Relaxed structures: Pnma Pt2Ge3(100) on R-3m HgIn(10-14)

2 cells of Pt2Ge3(100) on 2 of HgIn(10-14), with [011] along [3-2-1-1]; the film is strained by +4.5% and −0.2% in the plane and −1.8% along its normal. The learned potential PET-MAD placed the film on the substrate, for up to three pairs of terminations. DFT then relaxed up to 6 Å on each side of the interface, with the rest of the substrate held and the rest of the film rigid, and the same atoms of each slab alone.

The interface (24 Ge, 12 Hg, 12 In and 16 Pt atoms), relaxed in r2SCAN+rVV10:
64
Lattice="3.67 6.055 0 -3.67 6.055 0 0 0 43.2" pbc="T T F"
Hg -1.848 7.785 7.463
Hg 1.822 7.785 7.463
In -1.844 4.763 7.867
In 1.826 4.763 7.867
Hg -0.012 3.207 9.955
Hg -0.012 9.262 9.955
In 0.003 0.243 10.066
In 0.003 6.298 10.066
Hg -1.835 5.437 12.291
Hg 1.835 5.437 12.291
In -1.835 8.464 12.291
In 1.835 8.465 12.291
Hg 0.096 7.739 14.496
In -0.078 4.672 14.558
Hg 0.207 1.662 14.713
In -0.25 10.827 14.679
Hg -2.099 3.755 16.655
Hg 1.546 3.776 16.921
In 2.032 6.84 16.939
In -1.258 6.862 16.883
Hg -3.188 5.699 18.73
In -0.563 3.057 19.017
Hg 0.452 5.887 19.393
In -0.916 8.712 19.402
Pt 2.683 6.972 20.718
Pt 1.086 9.934 20.734
Ge 1.082 1.924 21.554
Ge -0.663 4.982 21.82
Ge 3.02 4.99 22.129
Ge 1.151 8.05 22.266
Pt 1.058 3.799 23.156
Pt -0.932 7.039 23.17
Ge -2.978 5.819 24.126
Ge -1.096 2.771 24.168
Ge 0.829 5.859 24.714
Ge -0.965 8.914 24.86
Pt 2.86 6.963 25.811
Pt 1.05 10.034 25.803
Pt 0.486 3.62 26.035
Pt -1.349 6.648 26.035
Ge 2.516 4.715 27.058
Ge 0.681 7.743 27.058
Ge 0.798 1.77 27.704
Ge -1.037 4.797 27.704
Pt 2.372 6.671 28.669
Pt 0.537 9.698 28.669
Ge 0.337 5.559 29.652
Ge -1.497 8.587 29.652
Ge -1.495 2.532 30.224
Ge -3.33 5.56 30.224
Pt 0.536 3.637 31.189
Pt -1.299 6.664 31.189
Ge 2.631 4.777 32.176
Ge 0.796 7.805 32.176
Ge 0.683 1.679 32.818
Ge -1.152 4.707 32.818
Pt 2.34 6.647 33.895
Pt 0.505 9.674 33.895
Pt 1.08 3.956 34.034
Pt -0.755 6.984 34.034
Ge -1.019 2.821 35.014
Ge -2.854 5.848 35.014
Ge 0.74 5.821 35.702
Ge -1.095 8.848 35.702

The strained slab of Pnma Pt2Ge3(100) alone (24 Ge and 16 Pt atoms), relaxed in r2SCAN+rVV10:
40
Lattice="3.67 6.055 0 -3.67 6.055 0 0 0 28" pbc="T T F"
Pt 2.918 7.014 6.62
Pt 0.922 9.947 6.575
Ge -0.686 4.968 7.075
Ge -2.443 8.028 7.489
Ge 2.954 5.003 7.91
Ge 1.145 7.995 7.916
Pt 0.843 4.039 8.826
Pt -0.792 6.74 8.842
Ge -1.167 2.782 9.842
Ge -2.968 5.753 9.834
Ge -1.055 8.852 10.394
Ge 0.845 5.86 10.574
Pt 2.875 6.965 11.507
Pt 0.978 9.977 11.516
Pt 0.451 3.592 11.729
Pt -1.384 6.62 11.729
Ge 2.482 4.688 12.752
Ge 0.647 7.715 12.752
Ge 0.764 1.742 13.398
Ge -1.071 4.77 13.398
Pt 2.338 6.643 14.363
Pt 0.503 9.671 14.363
Ge 0.303 5.532 15.346
Ge -1.532 8.559 15.346
Ge 2.141 8.56 15.918
Ge 0.306 11.587 15.918
Pt 0.502 3.609 16.884
Pt -1.333 6.637 16.884
Ge 2.597 4.75 17.87
Ge 0.762 7.777 17.87
Ge 0.649 1.652 18.513
Ge -1.186 4.679 18.513
Pt 2.306 6.619 19.59
Pt 0.471 9.647 19.59
Pt 1.046 3.929 19.729
Pt -0.789 6.956 19.729
Ge -1.054 2.793 20.708
Ge -2.889 5.821 20.708
Ge 0.706 5.793 21.397
Ge -1.129 8.821 21.397

The interface (24 Ge, 12 Hg, 12 In and 16 Pt atoms), relaxed in r2SCAN+rVV10:
64
Lattice="3.67 6.055 0 -3.67 6.055 0 0 0 43.2" pbc="T T F"
Hg -1.848 7.785 7.381
Hg 1.822 7.785 7.381
In -1.844 4.763 7.785
In 1.826 4.763 7.785
Hg -0.012 3.207 9.873
Hg -0.012 9.262 9.873
In 0.003 0.243 9.984
In 0.003 6.298 9.984
Hg -1.835 5.437 12.21
Hg 1.835 5.437 12.21
In -1.835 8.464 12.21
In 1.835 8.465 12.21
Hg -0.038 1.707 14.441
In -0.049 4.739 14.501
Hg 0.014 7.749 14.477
In 0.035 10.78 14.483
In -1.91 6.876 16.633
Hg 1.847 3.856 16.658
In 1.883 6.93 16.708
Hg -1.887 3.841 16.885
Hg -0.052 6.067 18.711
In 0.176 2.975 19.035
Hg 3.658 6.035 18.977
In -0.266 9.08 19.165
Ge 1.847 8.729 20.997
Ge 0.101 5.689 21.28
Ge 0.022 11.761 21.644
Ge -1.861 8.676 21.658
Pt -0.313 3.717 22.714
Pt 1.714 6.94 22.677
Pt -1.597 6.495 22.909
Pt 0.284 9.555 22.867
Ge 1.921 4.578 23.856
Ge 0.159 1.525 24.069
Ge -1.852 4.626 24.609
Ge -0.009 7.674 24.572
Pt 0.261 3.549 25.544
Pt 2.04 6.496 25.529
Ge -3.251 5.433 26.521
Ge -1.416 8.461 26.521
Ge -1.418 2.407 27.092
Ge 0.417 5.435 27.092
Pt -1.613 6.551 28.075
Pt 0.222 9.579 28.075
Ge -0.039 1.651 29.041
Ge 1.796 4.679 29.041
Ge -1.757 4.594 29.688
Ge 0.078 7.622 29.688
Pt 0.275 3.502 30.71
Pt 2.11 6.529 30.71
Pt -2.126 6.842 30.941
Pt -0.291 9.87 30.941
Ge -0.08 5.747 31.935
Ge 1.755 8.774 31.935
Ge -1.797 8.699 32.596
Ge 0.038 11.726 32.596
Pt -0.233 3.775 33.591
Pt 1.602 6.803 33.591
Ge -2.242 4.903 34.538
Ge -0.407 7.931 34.538
Ge -0.491 1.86 35.15
Ge 1.344 4.887 35.15
Pt -2.127 6.895 35.825
Pt -0.292 9.922 35.825

The strained slab of Pnma Pt2Ge3(100) alone (24 Ge and 16 Pt atoms), relaxed in r2SCAN+rVV10:
40
Lattice="3.67 6.055 0 -3.67 6.055 0 0 0 28" pbc="T T F"
Ge 1.78 8.728 6.475
Ge 0.156 5.575 6.74
Ge -1.88 8.656 7.382
Ge 0.017 11.722 7.395
Pt -0.413 3.623 8.275
Pt 1.656 6.944 8.271
Pt 0.258 9.469 8.437
Pt -1.514 6.431 8.475
Ge 1.84 4.57 9.452
Ge 0.145 1.476 9.655
Ge -1.843 4.552 10.184
Ge 0.018 7.61 10.184
Pt 0.254 3.491 11.175
Pt 2.048 6.449 11.175
Ge -3.252 5.387 12.133
Ge -1.417 8.414 12.133
Ge -1.419 2.361 12.703
Ge 0.416 5.388 12.703
Pt -1.614 6.504 13.687
Pt 0.221 9.532 13.687
Ge -0.04 1.605 14.653
Ge 1.795 4.632 14.653
Ge -1.758 4.548 15.3
Ge 0.077 7.575 15.3
Pt 0.275 3.455 16.322
Pt 2.109 6.483 16.322
Pt -2.127 6.795 16.552
Pt -0.292 9.823 16.552
Ge -0.081 5.7 17.547
Ge 1.754 8.727 17.547
Ge -1.798 8.652 18.208
Ge 0.037 11.679 18.208
Pt -0.234 3.728 19.203
Pt 1.601 6.756 19.203
Ge -2.243 4.856 20.149
Ge -0.408 7.884 20.149
Ge -0.492 1.813 20.761
Ge 1.343 4.84 20.761
Pt -2.128 6.848 21.436
Pt -0.293 9.876 21.436
